Relaxed surfaces of Pt5Ni8Co2 (C2/m)

Miller indices refer to the conventional cell with roughly a = 4.5 Å, b = 7.8 Å, c = 10.6 Å, beta = 98.2°. A slab's termination, or an adsorbate's site, needn't be the most stable one. Unless it was free, the lattice is the bulk crystal's, which may come from another functional.

A (001) slab (2 Co, 8 Ni and 5 Pt atoms, net moment 11.8 μB), relaxed in r2SCAN:
15
Lattice="4.5534 0 0 -2.2767 3.9221 0 0 0 22.4629" pbc="T T F"
Pt -0.745 1.307 7.143
Pt 1.532 2.615 7.143
Co 1.526 0 7.212
Ni 2.978 0 9.199
Ni 0.799 1.307 9.201
Ni -1.478 2.615 9.201
Pt 0 0 11.231
Ni 2.277 1.296 11.231
Ni 0 2.626 11.231
Ni 1.576 0 13.263
Ni 3.754 1.307 13.262
Ni 1.478 2.615 13.262
Co 3.028 0 15.251
Pt 0.745 1.307 15.32
Pt 3.022 2.615 15.32

A (001) slab with O added as an adsorbate (6 Co, 24 Ni, 1 O and 15 Pt atoms, net moment 35.8 μB), relaxed in r2SCAN with the first 27 atoms held:
46
Lattice="0 7.8441 0 -6.8302 3.9221 0 0 0 22.4629" pbc="T T F"
Pt -0.745 1.307 5.893
Pt -3.022 2.615 5.893
Pt -3.022 5.229 5.893
Pt -5.299 6.537 5.893
Pt -0.745 6.537 5.893
Pt -5.299 9.152 5.893
Co -5.305 3.922 5.962
Co -0.751 3.922 5.962
Co -3.028 7.844 5.962
Ni -3.853 3.922 7.949
Ni -6.129 7.844 7.949
Ni -1.576 7.844 7.949
Ni -1.478 2.615 7.951
Ni -6.031 5.229 7.951
Ni -1.478 5.229 7.951
Ni -3.754 6.537 7.951
Ni -3.754 9.151 7.951
Ni -6.031 10.46 7.951
Pt 0 0 9.981
Ni -4.553 2.626 9.981
Ni 0 2.626 9.981
Pt -2.277 3.922 9.981
Ni -4.553 5.218 9.981
Ni 0 5.218 9.981
Ni -2.277 6.548 9.981
Pt -4.553 7.844 9.981
Ni -2.277 9.14 9.981
Ni -0.79 1.316 12.036
Ni -3.037 2.632 12.017
Ni -0.699 3.904 12.027
Ni -5.263 3.961 12.017
Ni -3.079 5.236 12.002
Ni -5.372 6.538 12.025
Ni -0.804 6.538 11.993
Ni -2.971 7.852 11.992
Ni -5.369 9.136 11.992
Co -3.802 3.925 13.978
Pt -1.537 5.249 14.046
Pt -3.787 6.55 14.044
Co -1.545 7.817 13.98
Pt -3.817 9.158 14.019
Pt -6.088 10.463 14.021
Co -6.045 7.921 14.126
Pt -1.592 2.609 14.194
Pt -6.05 5.186 14.188
O -6.726 6.747 15.352

A (001) slab with O added as an adsorbate (6 Co, 24 Ni, 1 O and 15 Pt atoms, net moment 36.1 μB), relaxed in r2SCAN with the first 27 atoms held:
46
Lattice="0 7.8441 0 -6.8302 3.9221 0 0 0 22.4629" pbc="T T F"
Pt -0.745 1.307 5.893
Pt -3.022 2.615 5.893
Pt -3.022 5.229 5.893
Pt -5.299 6.537 5.893
Pt -0.745 6.537 5.893
Pt -5.299 9.152 5.893
Co -5.305 3.922 5.962
Co -0.751 3.922 5.962
Co -3.028 7.844 5.962
Ni -3.853 3.922 7.949
Ni -6.129 7.844 7.949
Ni -1.576 7.844 7.949
Ni -1.478 2.615 7.951
Ni -6.031 5.229 7.951
Ni -1.478 5.229 7.951
Ni -3.754 6.537 7.951
Ni -3.754 9.151 7.951
Ni -6.031 10.46 7.951
Pt 0 0 9.981
Ni -4.553 2.626 9.981
Ni 0 2.626 9.981
Pt -2.277 3.922 9.981
Ni -4.553 5.218 9.981
Ni 0 5.218 9.981
Ni -2.277 6.548 9.981
Pt -4.553 7.844 9.981
Ni -2.277 9.14 9.981
Ni -0.758 1.301 12.013
Ni -3.095 2.634 12.006
Ni -5.263 3.922 12.032
Ni -0.692 3.922 11.982
Ni -3.095 5.21 12.006
Ni -5.374 6.522 12.027
Ni -0.758 6.543 12.013
Ni -2.965 7.844 11.995
Ni -5.374 9.166 12.027
Pt -1.505 2.617 14.024
Pt -1.505 5.227 14.024
Pt -3.777 6.547 14.04
Co -6.063 7.844 13.989
Co -1.547 7.844 13.978
Pt -3.777 9.141 14.04
Co -3.684 3.922 14.111
Pt -6.1 5.269 14.2
Pt -6.1 10.42 14.2
O -5.023 3.922 15.351
